Relaxed structures: R32 Ni3Se2(10-11) on P42/mnm SnO2(110)

5 cells of Ni3Se2(10-11) on 4 of SnO2(110), with [1-321] along [1-12]; the film is strained by +1.1% and −3.0% in the plane and +1.1% along its normal. The learned potential PET-MAD placed the film on the substrate, for up to three pairs of terminations. DFT then relaxed up to 6 Å on each side of the interface, with the rest of the substrate held and the rest of the film rigid, and the same atoms of each slab alone.

The interface (45 Ni, 96 O, 30 Se and 48 Sn atoms), relaxed in r2SCAN+rVV10:
219
Lattice="6.4097 6.7203 0 -6.4097 6.7203 0 0 0 46.08" pbc="T T F"
O -0.001 0 7.005
O -3.206 6.721 7.005
O -0.001 6.721 7.005
O 3.204 6.721 7.005
O -1.602 2.111 8.178
O 1.602 2.111 8.178
O -1.603 4.6 8.175
O 1.602 4.6 8.175
Sn -4.808 6.716 8.17
Sn -1.603 6.716 8.17
Sn 1.602 6.716 8.17
Sn 4.807 6.716 8.17
O -1.602 8.831 8.178
O 1.602 8.831 8.178
O -1.603 11.32 8.175
O 1.602 11.32 8.175
Sn -0.001 3.356 8.44
Sn -3.206 10.076 8.44
Sn -0.001 10.076 8.44
Sn 3.204 10.076 8.44
O -3.203 6.716 9.617
O 0.001 6.716 9.617
O 3.206 6.716 9.617
O 0.001 13.437 9.617
O -0.001 3.359 10.433
O 3.204 3.359 10.433
O 0 10.08 10.433
O 3.204 10.08 10.433
O -4.807 5.403 11.712
O -1.602 5.403 11.712
O 1.602 5.403 11.712
O 4.807 5.403 11.712
Sn -3.205 6.718 11.664
Sn 0 6.718 11.664
Sn 3.205 6.718 11.664
O -4.807 8.033 11.711
O -1.602 8.033 11.711
O 1.602 8.033 11.711
O 4.807 8.033 11.711
Sn 0 13.438 11.664
Sn -1.603 3.358 11.753
Sn 1.602 3.358 11.753
Sn -1.603 10.078 11.753
Sn 1.602 10.078 11.753
O -3.205 3.36 13.01
O 0 3.36 13.01
O 3.205 3.36 13.01
O 0 10.08 13.01
O 0 0 13.758
O -3.205 6.72 13.758
O 0 6.72 13.758
O 3.205 6.72 13.758
O -1.602 2.054 15.064
O 1.602 2.054 15.064
Sn -3.205 3.36 15.064
Sn 0 3.36 15.064
Sn 3.205 3.36 15.064
O -1.602 4.666 15.064
O 1.602 4.666 15.064
Sn -4.807 6.72 15.064
Sn -1.602 6.72 15.064
Sn 1.602 6.72 15.064
Sn 4.807 6.72 15.064
O -1.602 8.774 15.064
O 1.602 8.774 15.064
Sn 0 10.08 15.064
O -1.602 11.386 15.064
O 1.602 11.386 15.064
O 0 0 16.37
O -3.205 6.72 16.37
O 0 6.72 16.37
O 3.205 6.72 16.37
O -3.205 3.36 17.118
O 0 3.36 17.118
O 3.205 3.36 17.118
O 0 10.08 17.118
Sn 0 0 18.424
Sn -1.602 3.36 18.424
Sn 1.602 3.36 18.424
O -4.807 5.414 18.424
O -1.602 5.414 18.424
O 1.602 5.414 18.424
O 4.807 5.414 18.424
Sn -3.205 6.72 18.424
Sn 0 6.72 18.424
Sn 3.205 6.72 18.424
O -4.807 8.026 18.424
O -1.602 8.026 18.424
O 1.602 8.026 18.424
O 4.807 8.026 18.424
Sn -1.602 10.08 18.424
Sn 1.602 10.08 18.424
O -3.205 3.36 19.73
O 0 3.36 19.73
O 3.205 3.36 19.73
O 0 10.08 19.73
O 0 0 20.478
O -3.205 6.72 20.478
O 0 6.72 20.478
O 3.205 6.72 20.478
Sn -1.605 6.721 21.735
Sn 1.611 6.722 21.744
O -1.602 2.049 21.779
O 1.608 2.053 21.799
Sn -0.001 3.357 21.784
Sn 3.208 3.365 21.801
O -1.597 4.67 21.775
O 1.6 4.67 21.787
Sn -4.814 6.722 21.787
Sn 4.809 6.723 21.795
O -1.604 8.775 21.783
O 1.597 8.77 21.76
Sn 0.001 10.077 21.803
Sn 3.201 10.082 21.78
O -1.598 11.394 21.804
O 1.592 11.394 21.791
O 0.005 6.747 23.046
O -0.003 0.02 23.115
O -3.17 6.712 23.073
O 3.17 6.72 23.108
O -0.014 3.373 23.838
O 3.185 10.05 23.801
O 3.216 3.392 23.858
O 0.006 10.016 23.872
Sn -0.001 6.746 25.029
O -4.78 5.455 25.143
Sn -3.169 6.693 25.093
Sn 3.175 6.676 25.149
O -4.723 8.005 25.124
Sn 0.016 0.04 25.178
Sn -1.626 3.318 25.154
Sn 1.583 3.327 25.172
O -1.538 5.434 25.229
O 4.806 5.45 25.203
O 4.744 7.973 25.217
Sn -1.596 10.121 25.226
Sn 1.609 10.116 25.212
O 1.523 5.415 25.263
O -1.576 8.023 25.277
O 1.566 7.998 25.388
O -0.025 3.028 26.42
O 3.157 3.413 26.442
O -3.176 3.454 26.377
O -0.006 10.335 26.497
Se -5.804 6.918 27.988
Ni -0.446 2.334 28.233
Se 3.223 5.94 28.176
Ni 3.01 3.488 28.337
Ni 0.223 11.227 28.29
Se -0.62 4.705 28.403
Se -1.849 8.408 28.409
Ni -2.291 6.194 28.477
Ni 1.659 7.544 28.588
Se 1.998 9.755 28.558
Ni 5.182 6.534 29.295
Ni -3.941 7.813 29.275
Ni 1.375 5.21 29.413
Ni -2.48 3.839 29.493
Ni 0.011 9.103 29.586
Ni 0.385 1.435 30.439
Se 1.91 3.171 30.433
Se 4.584 8.545 30.426
Se -3.3 5.875 30.53
Ni 3.009 6.819 30.507
Ni -2.252 9.453 30.484
Ni 1.599 10.831 30.54
Se -0.692 11.236 30.471
Ni -0.941 5.471 30.569
Se 0.654 7.132 30.627
Se -5.673 7.114 32.524
Se -1.831 8.453 32.546
Ni -0.901 2.07 32.61
Ni 2.934 3.417 32.594
Se -0.54 4.403 32.577
Se 3.328 5.746 32.551
Ni -2.201 6.125 32.615
Ni 1.709 7.461 32.642
Se 2.029 9.798 32.566
Ni 0.363 11.493 32.609
Ni -2.48 3.788 33.661
Ni 1.366 5.133 33.661
Ni 5.211 6.477 33.661
Ni -3.762 7.821 33.661
Ni 0.084 9.165 33.661
Ni 0.392 1.406 34.71
Se 1.938 3.132 34.729
Ni -0.89 5.438 34.71
Se -3.19 5.82 34.729
Ni 2.956 6.782 34.71
Se 0.656 7.164 34.729
Se 4.502 8.508 34.729
Ni -2.172 9.47 34.71
Ni 1.674 10.814 34.71
Se -0.626 11.197 34.729
Ni -0.916 2.071 36.805
Ni 2.93 3.415 36.805
Se -0.464 4.406 36.764
Se 3.382 5.75 36.764
Ni -2.198 6.103 36.805
Se -5.591 7.095 36.764
Ni 1.648 7.447 36.805
Se -1.745 8.438 36.764
Se 2.1 9.783 36.764
Ni 0.366 11.479 36.805
Ni -2.388 3.799 37.911
Ni 1.458 5.143 37.911
Ni 5.304 6.487 37.911
Ni -3.67 7.831 37.911
Ni 0.176 9.175 37.911
Ni 0.499 1.555 38.749
Ni -0.783 5.587 38.749
Ni 3.063 6.931 38.749
Ni -2.065 9.619 38.749
Ni 1.781 10.963 38.749
Se 2.096 3.148 39.063
Se -3.032 5.836 39.063
Se 0.814 7.18 39.063
Se 4.66 8.524 39.063
Se -0.468 11.212 39.063

The strained slab of R32 Ni3Se2(10-11) alone (45 Ni and 30 Se atoms), relaxed in r2SCAN+rVV10:
75
Lattice="6.4097 6.7203 0 -6.4097 6.7203 0 0 0 24" pbc="T T F"
Se -0.651 4.552 6.6
Se 3.195 5.896 6.6
Se -5.779 7.24 6.6
Se -1.933 8.584 6.6
Se 1.913 9.928 6.6
Ni -0.882 2.252 6.892
Ni 2.963 3.596 6.892
Ni -2.164 6.285 6.892
Ni 1.681 7.628 6.892
Ni 0.4 11.661 6.892
Ni -2.562 3.862 7.763
Ni 1.284 5.206 7.763
Ni 5.129 6.55 7.763
Ni -3.844 7.894 7.763
Ni 0.002 9.238 7.763
Ni 0.345 1.419 8.854
Se 1.868 3.18 8.888
Ni -0.937 5.451 8.854
Se -3.26 5.868 8.888
Ni 2.909 6.795 8.854
Se 0.586 7.212 8.888
Se 4.432 8.556 8.888
Ni -2.219 9.483 8.854
Ni 1.627 10.828 8.854
Se -0.696 11.245 8.888
Se -0.556 4.424 10.911
Se 3.29 5.768 10.911
Se -5.684 7.112 10.911
Se -1.838 8.456 10.911
Se 2.008 9.8 10.911
Ni -0.916 2.085 10.968
Ni 2.93 3.429 10.968
Ni -2.198 6.117 10.968
Ni 1.648 7.462 10.968
Ni 0.366 11.494 10.968
Ni -2.499 3.798 12.02
Ni 1.346 5.142 12.02
Ni 5.192 6.486 12.02
Ni -3.781 7.83 12.02
Ni 0.065 9.175 12.02
Ni 0.373 1.416 13.069
Se 1.919 3.142 13.088
Ni -0.909 5.448 13.069
Se -3.209 5.83 13.088
Ni 2.937 6.792 13.069
Se 0.637 7.174 13.088
Se 4.482 8.518 13.088
Ni -2.191 9.48 13.069
Ni 1.655 10.824 13.069
Se -0.645 11.206 13.088
Se -0.483 4.416 15.122
Se 3.363 5.76 15.122
Se -5.61 7.104 15.122
Se -1.765 8.448 15.122
Se 2.081 9.792 15.122
Ni -0.935 2.081 15.164
Ni 2.911 3.425 15.164
Ni -2.217 6.113 15.164
Ni 1.629 7.457 15.164
Ni 0.347 11.489 15.164
Ni -2.407 3.808 16.269
Ni 1.439 5.153 16.269
Ni 5.285 6.497 16.269
Ni -3.689 7.841 16.269
Ni 0.157 9.185 16.269
Ni 0.48 1.565 17.107
Ni -0.802 5.597 17.107
Ni 3.044 6.941 17.107
Ni -2.084 9.629 17.107
Ni 1.762 10.973 17.107
Se 2.077 3.157 17.422
Se -3.051 5.846 17.422
Se 0.795 7.19 17.422
Se 4.641 8.534 17.422
Se -0.487 11.222 17.422
